Relaxed structures from a DFT study of Si substituting for Al at the coincidence interface of NiAl(110) with Ta-terminated WC-type TaN(0001)

They can include metastable forms and reference structures, such as a clean host or a free molecule. Learned potentials proposed many of the starting structures, and made any amorphous part.

A periodic cell (Al77N60Ni78SiTa80), relaxed in r2SCAN with the first 66 atoms held:
296
Lattice="-8.5906 8.0993 0 -5.7271 -12.149 0 -0.0582 0.4346 23.472" pbc="T T T"
Ni -6.718 -8.091 0.208
Ni -8.602 -3.862 0.227
Ni -9.191 -7.837 0.317
Ni -6.102 -4.305 0.259
Ni -3.56 -4.176 0.258
Ni -12.082 -3.805 0.308
Ni -11.728 -0.152 0.332
Ni -0.564 -0.095 0.284
Ni -8.913 0.208 0.302
Ni -9.167 4.173 0.252
Ni -5.968 4.305 0.345
Al -4.942 -9.923 0.364
Al -4.818 -6.424 0.356
Al -10.448 -5.653 0.384
Al -2.179 -2.166 0.442
Al -10.343 -2.115 0.378
Al -7.555 -1.764 0.414
Al -1.997 1.885 0.4
Al -10.459 2.085 0.374
Al -7.443 2.376 0.408
Al -7.668 6.096 0.378
Al -4.993 -2.033 0.492
Ni -3.462 -0.178 0.512
Ni -6.156 0.343 0.475
Al -4.598 2.141 0.517
Al -7.687 -6.005 0.758
N -4.347 -6.405 20.047
N -5.057 -9.253 20.054
N -7.192 -7.238 20.104
N -9.377 -5.212 20.108
N -6.496 -4.389 20.088
N -3.619 -3.574 20.053
N -11.529 -3.186 20.069
N -8.662 -2.391 20.101
N -5.774 -1.571 20.094
N -2.891 -0.736 20.09
N -10.801 -0.348 20.075
N -7.946 0.446 20.101
N -5.075 1.257 20.11
N -2.199 2.089 20.079
N -10.095 2.502 20.054
N -7.24 3.281 20.074
N -4.354 4.089 20.077
N -9.35 5.323 20.077
N -6.504 6.116 20.08
N -8.64 8.171 20.066
Ta -6.258 -10.439 21.516
Ta -8.389 -8.433 21.543
Ta -5.473 -7.631 21.539
Ta -10.57 -6.49 21.504
Ta -4.807 -4.744 21.475
Ta -12.706 -4.4 21.525
Ta -6.971 -2.798 21.55
Ta -4.045 -1.955 21.532
Ta -12.017 -1.556 21.528
Ta -1.183 -1.141 21.531
Ta -9.159 -0.771 21.541
Ta -11.3 1.288 21.519
Ta -8.502 2.066 21.524
Ta -5.632 2.887 21.543
Ta -10.563 4.123 21.522
Ta -7.689 4.861 21.549
Ta -7.681 -5.612 21.599
Ta -9.924 -3.611 21.555
Ta -6.274 0.002 21.598
Ta -3.388 0.92 21.597
Ni -3.381 -6.1 2.349
Ni -11.93 -1.971 2.344
Ni -6.309 -10.11 2.412
Al -4.821 -8.115 2.396
Ni -11.89 -5.937 2.377
Al -4.812 -4.052 2.415
Al -13.411 -3.988 2.359
Al -1.967 -4.039 2.378
Al -10.449 -3.923 2.403
Ni -8.967 -1.927 2.43
Al -1.962 -0.009 2.432
Al -10.436 0.056 2.373
Ni -9.018 2.124 2.381
Al -7.608 4.18 2.386
Ni -9.125 6.116 2.384
Al -7.709 -8.071 2.476
Ni -6.173 -6.072 2.541
Al -7.594 -3.969 2.47
Ni -3.463 -2.01 2.514
Ni -6.23 -1.933 2.543
Al -7.608 0.132 2.453
Al -4.812 0.069 2.521
Ni -6.158 2.143 2.5
Ni -3.348 2.051 2.533
Al -4.766 4.151 2.464
Ni -9.14 -5.992 2.581
Ni -11.942 -3.95 4.384
Ni -3.367 -3.966 4.43
Al -13.378 -1.959 4.393
Al -10.486 -1.957 4.413
Ni -11.908 0.049 4.385
Ni -0.499 0.054 4.417
Al -10.499 2.095 4.401
Ni -9.07 4.129 4.391
Al -7.639 6.148 4.409
Al -7.658 -10.064 4.492
Ni -9.116 -8.026 4.53
Ni -6.229 -8.036 4.461
Al -10.547 -5.996 4.522
Al -7.662 -6.019 4.526
Al -4.754 -6.028 4.464
Ni -9.069 -3.995 4.482
Ni -6.227 -4.021 4.488
Al -7.65 -1.964 4.526
Al -4.823 -1.961 4.54
Al -1.927 -1.969 4.453
Ni -3.376 0.048 4.518
Ni -9.056 0.074 4.458
Ni -6.236 0.08 4.543
Al -7.647 2.111 4.484
Al -4.794 2.092 4.544
Ni -6.211 4.108 4.478
Ni -6.194 -10.024 6.44
Al -4.747 -8.02 6.423
Ni -3.34 -5.961 6.436
Al -13.38 -3.971 6.41
Ni -11.927 -1.964 6.418
Al -10.511 0.071 6.437
Al -10.487 4.132 6.445
Al -7.648 -8.018 6.512
Ni -11.977 -5.987 6.504
Ni -6.207 -6.015 6.518
Al -10.524 -3.999 6.481
Al -7.669 -3.987 6.549
Al -4.825 -3.961 6.459
Ni -9.107 -1.972 6.51
Ni -3.342 -1.951 6.504
Al -7.678 0.061 6.547
Al -1.918 0.084 6.463
Ni -9.093 2.103 6.486
Ni -3.358 2.113 6.532
Al -7.636 4.107 6.486
Ni -9.055 6.145 6.45
Ni -9.109 -6.025 6.581
Ni -6.251 -1.94 6.582
Al -4.79 0.073 6.567
Ni -6.238 2.065 6.577
Al -4.827 4.109 6.58
Ni -12.022 -4.035 8.445
Ni -3.424 -3.936 8.366
Al -13.342 -1.952 8.445
Ni -11.917 0.043 8.427
Ni -0.487 0.132 8.409
Al -7.602 -9.981 8.516
Ni -6.119 -7.983 8.458
Al -4.756 -5.963 8.499
Al -10.546 -2.032 8.519
Al -1.858 -1.913 8.492
Ni -9.183 0.021 8.535
Ni -3.255 0.117 8.54
Al -10.575 2.074 8.47
Ni -9.022 4.073 8.483
Al -7.685 6.107 8.517
Ni -9.038 -8.007 8.578
Al -10.588 -6.092 8.574
Al -7.618 -5.959 8.576
Ni -9.161 -4.032 8.582
Ni -6.185 -3.921 8.566
Al -7.706 -1.97 8.593
Al -4.747 -1.875 8.569
Ni -6.253 0.078 8.62
Al -7.734 2.019 8.582
Al -4.743 2.09 8.595
Ni -6.33 4.007 8.721
Al -2.032 -3.955 10.199
Al -13.595 -4.074 10.45
Ni -6.101 -9.818 10.459
Al -4.59 -7.987 10.456
Al -7.423 -7.81 10.538
Al -10.78 -4.304 10.537
Ni -11.981 -2.268 10.491
Al -1.848 0.272 10.542
Ni -6.013 -5.833 10.594
Ni -3.486 -5.8 10.634
Al -7.676 -4.005 10.572
Al -4.761 -3.629 10.563
Ni -6.361 -1.766 10.645
Al -10.591 -0.105 10.552
Al -4.666 -0.028 10.578
Al -7.833 0.172 10.591
Ni -6.116 1.957 10.602
Si -7.738 3.711 10.644
Al -4.718 4.135 10.591
Ni -9.067 -5.987 10.685
Ni -9.18 -2.11 10.668
Ni -2.927 -1.809 10.715
Ni -9.562 2.109 10.704
Ni -3.207 2.241 10.654
Ni -9.01 5.778 10.687
Ni -6.504 5.889 10.695
Ta -6.274 -10.527 12.826
Ta -11.984 -1.5 12.833
Ta -10.553 4.106 12.831
Ta -8.492 -8.456 12.905
Ta -5.619 -7.64 12.888
Ta -10.551 -6.405 12.894
Ta -7.674 -5.663 12.884
Ta -4.841 -4.868 12.923
Ta -12.631 -4.393 12.889
Ta -9.773 -3.557 12.889
Ta -6.974 -2.775 12.903
Ta -4.189 -1.99 12.867
Ta -1.231 -1.186 12.872
Ta -9.116 -0.719 12.913
Ta -6.277 0.068 12.898
Ta -3.416 0.849 12.895
Ta -11.243 1.287 12.877
Ta -8.326 2.091 12.87
Ta -5.548 2.899 12.904
Ta -7.668 4.958 12.929
N -5.073 -9.271 14.321
N -4.349 -6.44 14.349
N -9.342 -5.203 14.345
N -3.646 -3.591 14.319
N -11.479 -3.162 14.328
N -2.927 -0.771 14.327
N -10.785 -0.34 14.345
N -2.215 2.068 14.333
N -10.05 2.482 14.317
N -9.353 5.327 14.333
N -8.634 8.148 14.326
N -7.233 -7.247 14.36
N -6.5 -4.41 14.353
N -8.637 -2.358 14.36
N -5.795 -1.565 14.358
N -7.914 0.467 14.367
N -5.062 1.272 14.357
N -7.203 3.311 14.367
N -4.36 4.121 14.37
N -6.475 6.14 14.359
Ta -6.257 -10.477 15.748
Ta -11.984 -1.561 15.749
Ta -10.552 4.108 15.74
Ta -8.408 -8.453 15.777
Ta -5.545 -7.647 15.762
Ta -10.55 -6.415 15.78
Ta -7.692 -5.614 15.779
Ta -4.827 -4.807 15.768
Ta -12.696 -4.389 15.76
Ta -9.833 -3.581 15.771
Ta -6.973 -2.779 15.781
Ta -4.111 -1.971 15.762
Ta -1.248 -1.158 15.757
Ta -9.119 -0.747 15.78
Ta -6.257 0.059 15.783
Ta -3.395 0.861 15.773
Ta -11.267 1.274 15.759
Ta -8.403 2.088 15.771
Ta -5.542 2.894 15.784
Ta -7.688 4.922 15.78
N -5.065 -9.26 17.197
N -7.215 -7.233 17.219
N -4.35 -6.426 17.2
N -9.356 -5.207 17.223
N -6.503 -4.401 17.219
N -3.629 -3.584 17.198
N -11.506 -3.18 17.206
N -8.644 -2.374 17.223
N -5.78 -1.564 17.221
N -2.916 -0.752 17.211
N -10.793 -0.348 17.207
N -7.926 0.46 17.223
N -5.063 1.267 17.227
N -2.201 2.077 17.211
N -10.076 2.491 17.198
N -7.213 3.293 17.221
N -4.35 4.101 17.222
N -9.362 5.323 17.203
N -6.496 6.134 17.214
N -8.642 8.158 17.199
Ta -6.258 -10.467 18.642
Ta -5.543 -7.631 18.647
Ta -4.828 -4.796 18.637
Ta -12.703 -4.399 18.647
Ta -11.987 -1.561 18.644
Ta -11.272 1.277 18.641
Ta -10.553 4.115 18.636
Ta -8.406 -8.448 18.662
Ta -10.555 -6.428 18.658
Ta -7.692 -5.614 18.681
Ta -9.841 -3.592 18.664
Ta -6.979 -2.778 18.669
Ta -4.108 -1.958 18.655
Ta -1.244 -1.15 18.651
Ta -9.126 -0.758 18.664
Ta -6.259 0.051 18.679
Ta -3.394 0.868 18.672
Ta -8.412 2.076 18.655
Ta -5.546 2.88 18.668
Ta -7.693 4.916 18.656

A slab (Al77N60Ni78SiTa80), relaxed in r2SCAN with the first 66 atoms held:
296
Lattice="-8.5906 8.0993 0 -5.7271 -12.149 0 0 0 34.22" pbc="T T F"
N -5.776 -12.077 13.678
N -7.926 -10.06 13.691
N -5.057 -9.253 13.666
N -7.192 -7.238 13.715
N -4.347 -6.405 13.658
N -9.377 -5.212 13.719
N -6.496 -4.389 13.7
N -3.619 -3.574 13.664
N -11.529 -3.186 13.681
N -8.662 -2.391 13.712
N -5.774 -1.571 13.706
N -2.891 -0.736 13.701
N -10.801 -0.348 13.687
N -7.946 0.446 13.712
N -5.075 1.257 13.721
N -10.095 2.502 13.665
N -7.24 3.281 13.685
N -4.354 4.089 13.689
N -9.35 5.323 13.689
N -6.504 6.116 13.692
Ta -6.258 -10.439 15.127
Ta -10.57 -6.49 15.116
Ta -4.807 -4.744 15.087
Ta -12.706 -4.4 15.136
Ta -1.972 -3.976 15.134
Ta -4.045 -1.955 15.143
Ta -12.017 -1.556 15.139
Ta -1.183 -1.141 15.142
Ta -11.3 1.288 15.13
Ta -8.502 2.066 15.136
Ta -8.389 -8.433 15.154
Ta -5.473 -7.631 15.151
Ta -7.681 -5.612 15.211
Ta -9.924 -3.611 15.167
Ta -6.971 -2.798 15.161
Ta -9.159 -0.771 15.153
Ta -6.274 0.002 15.209
Ta -3.388 0.92 15.209
Ta -5.632 2.887 15.154
Ta -7.689 4.861 15.161
Ni -6.776 -7.657 17.292
Ni -6.16 -3.87 17.343
Ni -3.618 -3.742 17.341
Ni -8.66 -3.427 17.311
Ni -9.226 4.608 17.335
Al -5 -9.488 17.447
Ni -9.249 -7.402 17.401
Al -4.876 -5.99 17.439
Ni -12.14 -3.371 17.392
Ni -11.786 0.283 17.415
Ni -0.622 0.339 17.368
Ni -8.971 0.642 17.386
Ni -6.026 4.74 17.429
Al -7.783 -9.829 17.483
Al -10.506 -5.218 17.467
Al -10.401 -1.681 17.462
Al -2.237 -1.731 17.526
Al -7.613 -1.33 17.498
Al -10.517 2.52 17.458
Al -7.501 2.811 17.491
Al -7.726 6.531 17.461
Al -5.051 -1.598 17.575
Ni -3.52 0.257 17.595
Ni -6.215 0.777 17.558
Al -4.656 2.576 17.6
Al -7.745 -5.571 17.841
Ta -6.258 -10.475 6.503
Ta -8.406 -8.45 6.508
Ta -5.543 -7.64 6.502
Ta -10.552 -6.427 6.507
Ta -7.69 -5.615 6.508
Ta -4.827 -4.804 6.502
Ta -12.7 -4.401 6.503
Ta -1.962 -3.995 6.5
Ta -9.836 -3.592 6.508
Ta -6.974 -2.78 6.509
Ta -4.111 -1.969 6.506
Ta -11.984 -1.567 6.502
Ta -1.247 -1.16 6.503
Ta -9.12 -0.757 6.507
Ta -6.257 0.053 6.511
Ta -3.395 0.864 6.509
Ta -11.268 1.269 6.5
Ta -8.404 2.077 6.505
Ta -5.541 2.887 6.509
Ta -7.688 4.913 6.504
N -5.781 -12.094 7.971
N -7.931 -10.069 7.976
N -5.065 -9.259 7.97
N -7.215 -7.234 7.976
N -4.35 -6.424 7.968
N -12.223 -6.021 7.973
N -9.361 -5.211 7.978
N -6.5 -4.399 7.976
N -3.634 -3.587 7.97
N -11.507 -3.186 7.973
N -8.645 -2.376 7.978
N -5.783 -1.565 7.979
N -2.918 -0.753 7.975
N -10.791 -0.351 7.971
N -7.928 0.458 7.977
N -5.066 1.268 7.98
N -10.075 2.485 7.969
N -7.212 3.293 7.975
N -4.35 4.103 7.978
N -9.36 5.32 7.97
Ta -6.262 -10.47 9.376
Ta -8.41 -8.447 9.384
Ta -5.546 -7.635 9.376
Ta -10.556 -6.425 9.383
Ta -7.694 -5.612 9.387
Ta -4.831 -4.8 9.374
Ta -12.704 -4.398 9.377
Ta -1.965 -3.99 9.372
Ta -9.841 -3.589 9.384
Ta -6.978 -2.778 9.386
Ta -4.114 -1.965 9.381
Ta -11.988 -1.563 9.375
Ta -1.249 -1.156 9.378
Ta -9.125 -0.754 9.383
Ta -6.262 0.056 9.389
Ta -3.398 0.868 9.387
Ta -11.272 1.273 9.372
Ta -8.409 2.08 9.379
Ta -5.546 2.889 9.385
Ta -7.693 4.916 9.378
N -5.781 -12.09 10.821
N -7.933 -10.067 10.83
N -5.067 -9.255 10.82
N -7.216 -7.228 10.833
N -4.351 -6.42 10.815
N -9.36 -5.211 10.836
N -6.505 -4.399 10.831
N -3.634 -3.581 10.818
N -11.509 -3.185 10.825
N -8.648 -2.376 10.834
N -5.784 -1.563 10.836
N -2.918 -0.748 10.831
N -10.793 -0.349 10.823
N -7.93 0.457 10.834
N -5.067 1.267 10.839
N -10.078 2.487 10.818
N -7.216 3.291 10.829
N -4.353 4.099 10.832
N -9.36 5.325 10.822
N -6.499 6.127 10.825
Ta -4.83 -4.795 12.249
Ta -6.259 -10.466 12.259
Ta -8.408 -8.447 12.274
Ta -5.544 -7.629 12.261
Ta -10.557 -6.429 12.267
Ta -7.694 -5.613 12.292
Ta -12.704 -4.401 12.261
Ta -1.963 -3.984 12.253
Ta -9.842 -3.593 12.277
Ta -6.981 -2.778 12.279
Ta -4.109 -1.957 12.27
Ta -11.988 -1.561 12.26
Ta -1.246 -1.15 12.267
Ta -9.127 -0.759 12.274
Ta -6.261 0.051 12.289
Ta -3.397 0.869 12.286
Ta -11.273 1.277 12.254
Ta -8.413 2.075 12.266
Ta -5.548 2.88 12.277
Ta -7.694 4.914 12.266
Ni -3.435 -5.672 19.427
Al -13.469 -3.559 19.446
Ni -11.995 -1.538 19.423
Ni -6.354 -9.677 19.49
Al -4.871 -7.683 19.482
Al -10.543 -7.567 19.539
Ni -11.953 -5.512 19.454
Al -4.858 -3.614 19.499
Al -2.027 -3.606 19.461
Al -10.518 -3.491 19.488
Ni -9.029 -1.5 19.51
Al -2.008 0.425 19.516
Al -10.5 0.481 19.459
Al -7.67 0.562 19.531
Ni -9.088 2.553 19.455
Al -7.676 4.611 19.462
Ni -9.185 6.549 19.458
Al -7.749 -7.635 19.556
Ni -6.208 -5.631 19.614
Al -7.643 -3.535 19.557
Ni -3.51 -1.572 19.587
Ni -6.284 -1.501 19.62
Al -4.861 0.505 19.599
Ni -3.385 2.483 19.604
Ni -6.215 2.579 19.573
Ni -9.197 -5.555 19.654
Al -4.841 -9.633 21.497
Ni -6.261 -7.595 21.54
Ni -12.019 -3.538 21.474
Ni -3.413 -3.53 21.519
Al -10.561 -1.539 21.502
Al -1.973 -1.539 21.538
Ni -11.975 0.469 21.48
Ni -9.134 0.493 21.536
Ni -0.545 0.486 21.517
Al -10.567 2.518 21.49
Al -7.718 2.531 21.541
Ni -9.141 4.545 21.465
Ni -6.281 4.526 21.531
Al -7.708 6.57 21.495
Al -7.691 -9.629 21.576
Ni -9.145 -7.584 21.589
Al -10.614 -5.57 21.583
Al -7.692 -5.582 21.585
Al -4.794 -5.594 21.559
Ni -9.136 -3.574 21.552
Ni -6.249 -3.574 21.579
Al -7.709 -1.535 21.59
Al -4.857 -1.526 21.609
Ni -6.286 0.515 21.605
Ni -3.404 0.485 21.593
Al -4.831 2.523 21.598
Al -4.816 -7.598 23.545
Al -13.425 -3.556 23.538
Al -1.963 -3.551 23.531
Ni -12 -1.537 23.548
Al -10.578 0.487 23.54
Al -7.727 4.535 23.546
Ni -6.242 -9.615 23.565
Al -7.684 -7.599 23.58
Ni -12.033 -5.599 23.58
Ni -9.149 -5.589 23.6
Ni -6.246 -5.567 23.6
Ni -3.389 -5.568 23.563
Al -10.593 -3.567 23.55
Al -7.712 -3.56 23.579
Al -4.816 -3.548 23.585
Ni -9.166 -1.55 23.576
Ni -6.277 -1.539 23.617
Ni -3.39 -1.512 23.593
Al -7.726 0.481 23.587
Al -4.839 0.498 23.604
Al -1.954 0.508 23.569
Ni -9.149 2.504 23.561
Ni -6.299 2.504 23.596
Ni -3.396 2.534 23.597
Al -4.86 4.537 23.581
Ni -9.118 6.578 23.558
Al -7.681 -9.62 25.601
Al -4.83 -9.626 25.587
Ni -9.135 -7.607 25.575
Ni -6.238 -7.591 25.571
Al -10.59 -5.594 25.601
Al -7.701 -5.581 25.607
Al -4.812 -5.567 25.611
Ni -12.018 -3.564 25.57
Ni -9.163 -3.569 25.569
Ni -6.272 -3.553 25.575
Ni -3.366 -3.542 25.587
Al -10.586 -1.542 25.594
Al -7.726 -1.538 25.607
Al -4.827 -1.528 25.629
Al -1.954 -1.519 25.567
Ni -11.991 0.496 25.57
Ni -9.168 0.489 25.581
Ni -6.288 0.486 25.592
Ni -3.379 0.491 25.584
Ni -0.526 0.495 25.575
Al -10.568 2.512 25.562
Al -7.728 2.507 25.616
Al -4.841 2.508 25.608
Ni -9.154 4.538 25.578
Ni -6.294 4.523 25.569
Al -7.716 6.556 25.608
Ni -6.245 -9.628 27.513
Ni -12.011 -5.597 27.52
Ni -9.149 -5.589 27.506
Ni -6.261 -5.57 27.509
Ni -3.337 -5.506 27.524
Ni -3.32 -1.596 27.521
Ni -12.014 -1.533 27.515
Ni -9.158 -1.533 27.513
Ni -6.294 -1.531 27.517
Ni -6.274 2.505 27.515
Ni -3.395 2.512 27.507
Ni -9.212 2.577 27.525
Ni -9.187 6.501 27.526
Si -1.965 -3.556 27.57
Al -7.69 -7.605 27.683
Al -4.821 -7.578 27.692
Al -13.439 -3.58 27.696
Al -10.583 -3.565 27.693
Al -7.721 -3.559 27.689
Al -4.852 -3.545 27.676
Al -10.581 0.49 27.697
Al -7.729 0.505 27.693
Al -4.824 0.471 27.685
Al -1.961 0.498 27.693
Al -7.696 4.528 27.685
Al -4.839 4.531 27.687

A slab (Al77N60Ni78SiTa80), relaxed in r2SCAN with the first 66 atoms held:
296
Lattice="-8.5906 8.0993 0 -5.7271 -12.149 0 0 0 34.22" pbc="T T F"
N -5.776 -12.077 13.678
N -7.926 -10.06 13.691
N -5.057 -9.253 13.666
N -7.192 -7.238 13.715
N -4.347 -6.405 13.658
N -9.377 -5.212 13.719
N -6.496 -4.389 13.7
N -3.619 -3.574 13.664
N -11.529 -3.186 13.681
N -8.662 -2.391 13.712
N -5.774 -1.571 13.706
N -2.891 -0.736 13.701
N -10.801 -0.348 13.687
N -7.946 0.446 13.712
N -5.075 1.257 13.721
N -10.095 2.502 13.665
N -7.24 3.281 13.685
N -4.354 4.089 13.689
N -9.35 5.323 13.689
N -6.504 6.116 13.692
Ta -6.258 -10.439 15.127
Ta -10.57 -6.49 15.116
Ta -4.807 -4.744 15.087
Ta -12.706 -4.4 15.136
Ta -1.972 -3.976 15.134
Ta -4.045 -1.955 15.143
Ta -12.017 -1.556 15.139
Ta -1.183 -1.141 15.142
Ta -11.3 1.288 15.13
Ta -8.502 2.066 15.136
Ta -8.389 -8.433 15.154
Ta -5.473 -7.631 15.151
Ta -7.681 -5.612 15.211
Ta -9.924 -3.611 15.167
Ta -6.971 -2.798 15.161
Ta -9.159 -0.771 15.153
Ta -6.274 0.002 15.209
Ta -3.388 0.92 15.209
Ta -5.632 2.887 15.154
Ta -7.689 4.861 15.161
Ni -6.776 -7.657 17.292
Ni -6.16 -3.87 17.343
Ni -3.618 -3.742 17.341
Ni -8.66 -3.427 17.311
Ni -9.226 4.608 17.335
Al -5 -9.488 17.447
Ni -9.249 -7.402 17.401
Al -4.876 -5.99 17.439
Ni -12.14 -3.371 17.392
Ni -11.786 0.283 17.415
Ni -0.622 0.339 17.368
Ni -8.971 0.642 17.386
Ni -6.026 4.74 17.429
Al -7.783 -9.829 17.483
Al -10.506 -5.218 17.467
Al -10.401 -1.681 17.462
Al -2.237 -1.731 17.526
Al -7.613 -1.33 17.498
Al -10.517 2.52 17.458
Al -7.501 2.811 17.491
Al -7.726 6.531 17.461
Al -5.051 -1.598 17.575
Ni -3.52 0.257 17.595
Ni -6.215 0.777 17.558
Al -4.656 2.576 17.6
Al -7.745 -5.571 17.841
Ta -6.258 -10.475 6.503
Ta -8.406 -8.45 6.508
Ta -5.543 -7.64 6.502
Ta -10.552 -6.427 6.508
Ta -7.691 -5.615 6.509
Ta -4.827 -4.804 6.502
Ta -12.7 -4.401 6.503
Ta -1.962 -3.995 6.5
Ta -9.836 -3.592 6.508
Ta -6.974 -2.78 6.509
Ta -4.111 -1.969 6.506
Ta -11.984 -1.566 6.502
Ta -1.247 -1.16 6.503
Ta -9.12 -0.757 6.507
Ta -6.257 0.054 6.511
Ta -3.395 0.864 6.509
Ta -11.268 1.269 6.5
Ta -8.404 2.077 6.505
Ta -5.541 2.887 6.509
Ta -7.688 4.913 6.504
N -5.781 -12.094 7.971
N -7.931 -10.069 7.976
N -5.066 -9.259 7.97
N -7.215 -7.234 7.976
N -4.35 -6.424 7.968
N -12.223 -6.021 7.973
N -9.361 -5.211 7.978
N -6.5 -4.399 7.976
N -3.634 -3.587 7.97
N -11.507 -3.186 7.973
N -8.645 -2.376 7.978
N -5.783 -1.565 7.979
N -2.918 -0.753 7.975
N -10.791 -0.351 7.971
N -7.928 0.458 7.977
N -5.066 1.268 7.98
N -10.076 2.485 7.969
N -7.212 3.293 7.975
N -4.35 4.103 7.978
N -9.36 5.32 7.97
Ta -6.262 -10.47 9.376
Ta -8.41 -8.447 9.384
Ta -5.546 -7.635 9.376
Ta -10.557 -6.424 9.383
Ta -7.695 -5.612 9.387
Ta -4.831 -4.8 9.374
Ta -12.704 -4.398 9.377
Ta -1.965 -3.99 9.372
Ta -9.841 -3.589 9.384
Ta -6.978 -2.778 9.386
Ta -4.114 -1.965 9.381
Ta -11.988 -1.563 9.375
Ta -1.249 -1.155 9.378
Ta -9.125 -0.754 9.383
Ta -6.262 0.056 9.389
Ta -3.398 0.868 9.387
Ta -11.272 1.273 9.372
Ta -8.409 2.08 9.379
Ta -5.546 2.889 9.386
Ta -7.693 4.916 9.378
N -5.781 -12.09 10.821
N -7.933 -10.067 10.83
N -5.067 -9.255 10.82
N -7.216 -7.228 10.833
N -4.351 -6.42 10.815
N -9.36 -5.211 10.836
N -6.505 -4.399 10.831
N -3.634 -3.581 10.818
N -11.509 -3.185 10.825
N -8.648 -2.376 10.834
N -5.784 -1.563 10.836
N -2.918 -0.748 10.831
N -10.793 -0.349 10.823
N -7.93 0.457 10.834
N -5.067 1.267 10.839
N -10.078 2.487 10.818
N -7.216 3.291 10.829
N -4.353 4.099 10.832
N -9.36 5.325 10.822
N -6.499 6.127 10.825
Ta -4.83 -4.795 12.249
Ta -6.259 -10.466 12.259
Ta -8.408 -8.447 12.274
Ta -5.544 -7.629 12.261
Ta -10.557 -6.43 12.267
Ta -7.694 -5.613 12.292
Ta -12.704 -4.401 12.261
Ta -1.963 -3.984 12.253
Ta -9.843 -3.593 12.277
Ta -6.981 -2.778 12.279
Ta -4.11 -1.957 12.27
Ta -11.988 -1.561 12.26
Ta -1.246 -1.15 12.267
Ta -9.127 -0.759 12.274
Ta -6.261 0.051 12.289
Ta -3.397 0.869 12.286
Ta -11.273 1.277 12.254
Ta -8.413 2.075 12.266
Ta -5.548 2.88 12.277
Ta -7.694 4.914 12.266
Ni -3.434 -5.672 19.426
Al -13.469 -3.559 19.446
Ni -11.996 -1.538 19.423
Ni -6.354 -9.673 19.487
Al -4.87 -7.682 19.48
Al -10.545 -7.566 19.54
Ni -11.955 -5.513 19.454
Al -4.856 -3.611 19.498
Al -2.026 -3.607 19.458
Al -10.52 -3.492 19.489
Ni -9.029 -1.502 19.509
Al -2.007 0.427 19.515
Al -10.5 0.479 19.457
Al -7.668 0.56 19.533
Ni -9.086 2.549 19.454
Al -7.676 4.611 19.462
Ni -9.185 6.55 19.464
Al -7.748 -7.631 19.556
Ni -6.205 -5.628 19.612
Al -7.64 -3.533 19.556
Ni -3.507 -1.569 19.592
Ni -6.278 -1.499 19.623
Al -4.858 0.507 19.599
Ni -3.383 2.49 19.602
Ni -6.215 2.579 19.573
Ni -9.198 -5.554 19.652
Al -4.841 -9.633 21.497
Ni -6.259 -7.59 21.537
Ni -9.136 -3.573 21.549
Ni -12.024 -3.543 21.478
Ni -3.41 -3.532 21.514
Al -10.563 -1.541 21.503
Al -1.971 -1.539 21.546
Ni -11.975 0.467 21.475
Ni -9.136 0.489 21.532
Ni -0.543 0.488 21.512
Al -10.566 2.512 21.487
Al -7.717 2.529 21.543
Ni -9.143 4.54 21.459
Ni -6.285 4.529 21.532
Al -7.718 6.569 21.508
Al -7.689 -9.624 21.572
Ni -9.143 -7.58 21.587
Al -10.614 -5.569 21.581
Al -7.688 -5.577 21.582
Al -4.791 -5.593 21.56
Ni -6.241 -3.568 21.579
Al -7.709 -1.534 21.587
Al -4.843 -1.524 21.621
Ni -6.28 0.512 21.606
Ni -3.401 0.488 21.589
Al -4.83 2.526 21.597
Al -4.814 -7.597 23.543
Al -13.429 -3.56 23.54
Al -10.59 -3.566 23.548
Al -1.961 -3.566 23.515
Al -10.58 0.49 23.541
Al -7.73 4.54 23.544
Ni -6.239 -9.618 23.567
Al -7.681 -7.599 23.576
Ni -12.03 -5.598 23.574
Ni -9.141 -5.589 23.596
Ni -6.242 -5.564 23.598
Ni -3.383 -5.565 23.569
Al -7.71 -3.559 23.576
Al -4.81 -3.542 23.583
Ni -12.002 -1.535 23.554
Ni -9.168 -1.544 23.577
Ni -6.282 -1.536 23.608
Al -7.729 0.486 23.58
Al -4.832 0.497 23.603
Al -1.951 0.524 23.55
Ni -9.156 2.507 23.565
Ni -6.297 2.505 23.596
Ni -3.395 2.532 23.599
Al -4.858 4.537 23.579
Ni -9.163 6.579 23.624
Ni -3.338 -1.51 23.651
Al -7.681 -9.626 25.597
Al -4.837 -9.639 25.587
Ni -9.13 -7.609 25.573
Ni -6.237 -7.596 25.567
Al -10.579 -5.594 25.595
Al -7.696 -5.581 25.605
Al -4.808 -5.556 25.596
Ni -12.008 -3.561 25.565
Ni -9.158 -3.568 25.567
Ni -6.268 -3.553 25.575
Ni -3.338 -3.486 25.566
Al -10.583 -1.538 25.593
Al -7.728 -1.537 25.602
Al -4.859 -1.521 25.608
Si -1.953 -1.523 25.587
Ni -3.337 0.446 25.575
Ni -0.565 0.449 25.571
Ni -11.996 0.496 25.568
Ni -9.165 0.493 25.577
Ni -6.297 0.494 25.58
Al -10.568 2.53 25.596
Al -7.734 2.526 25.599
Al -4.834 2.501 25.604
Ni -6.292 4.525 25.569
Ni -9.182 4.596 25.56
Al -7.683 6.56 25.595
Ni -3.328 -1.523 27.436
Ni -9.185 6.571 27.445
Ni -6.256 -9.628 27.511
Ni -12.001 -5.591 27.513
Ni -9.144 -5.587 27.505
Ni -6.246 -5.568 27.502
Ni -3.398 -5.574 27.519
Ni -12.01 -1.538 27.509
Ni -9.153 -1.537 27.512
Ni -6.29 -1.53 27.509
Ni -9.15 2.514 27.519
Ni -6.285 2.512 27.501
Ni -3.392 2.52 27.505
Al -7.689 -7.598 27.678
Al -4.832 -7.6 27.693
Al -13.434 -3.567 27.684
Al -10.576 -3.564 27.693
Al -7.709 -3.56 27.685
Al -1.969 -3.569 27.736
Al -4.82 -3.535 27.671
Al -10.578 0.486 27.696
Al -7.715 0.49 27.694
Al -4.828 0.488 27.668
Al -1.964 0.52 27.734
Al -7.72 4.543 27.679
Al -4.844 4.533 27.681
